Crystal record: CuAg5ZnO8 (Immm)

This crystal was built from Cu6ZnO8 (Fm-3m; itself a constructed crystal) by replacing 83.3% of the Cu by Ag in an ordered pattern.

We optimised the atoms and lattice with plane-wave r2SCAN in VASP, keeping the symmetry. For comparison we relaxed it with the machine-learned potential MACE-MPA-0 and GAM (VASP).

Computing times, on virtual CPUs of a shared AMD EPYC server
Method | k-points | One run
r2SCAN (VASP) | 6×6×6 | not given
GAM (VASP) | 6×6×6 | not given
MACE-MPA-0 | n/a | under 1 s on 1 CPU
PBEsol+DMFT (w2dynamics) | 6×6×6 | 15 min on 8 CPUs
One run is the wall time to compute the 15-atom cell from scratch, at fixed geometry with those k-points, plus any analysis of its bands, orbitals and charges, which differs between methods. DMFT's k-points and times are for primitive cells, which can have fewer atoms, and one run covers its bands and all the iterations of its loop.

GAM is a nonseparable gradient functional of the Minnesota family, made for molecules, including those with transition metals. The density of states is a broadened average over interpolated bands, and can be 20% or more from the value at the Fermi level itself.

Property | Method and value
Formation energy (eV/atom) | r2SCAN gives −0.399, MACE-MPA-0 gives −0.419, GAM gives −0.086
Volume per atom (Å³) | r2SCAN gives 14.93, MACE-MPA-0 gives 15.49, GAM gives 16.29
Bulk modulus (GPa) | MACE-MPA-0 gives 95
Density of states within 0.4 eV of E_F (states/eV per atom) | r2SCAN gives 0.46, GAM gives 0.53

It has no band gap in r2SCAN, and the states at the Fermi level are mainly O p and Ag d. Dynamical mean-field theory (PBEsol+DMFT in w2dynamics; U = 9.4 eV and J = 0.98 eV on Cu d; a static U of 8 eV on O p) describes the paramagnet at 600 K. Such results depend on U and J, and some true Mott insulators stay metals. The paramagnet is a Fermi liquid. It has a mass enhancement of 1.0 and no large unscreened d moment.

At 0 K, MACE-MPA-0 finds no imaginary vibration at the zone centre.

The crystal is orthorhombic, Immm (No. 71), with a = 6.598 Å, b = 6.993 Å, c = 9.707 Å. Its sites are O 8m (0.254, 0, 0.137), 8l (0, 0.303, 0.129); Ag 2b (1/2, 0, 0), 8k (1/4, 1/4, 1/4); Cu 2d (0, 1/2, 0); Zn 2a (0, 0, 0).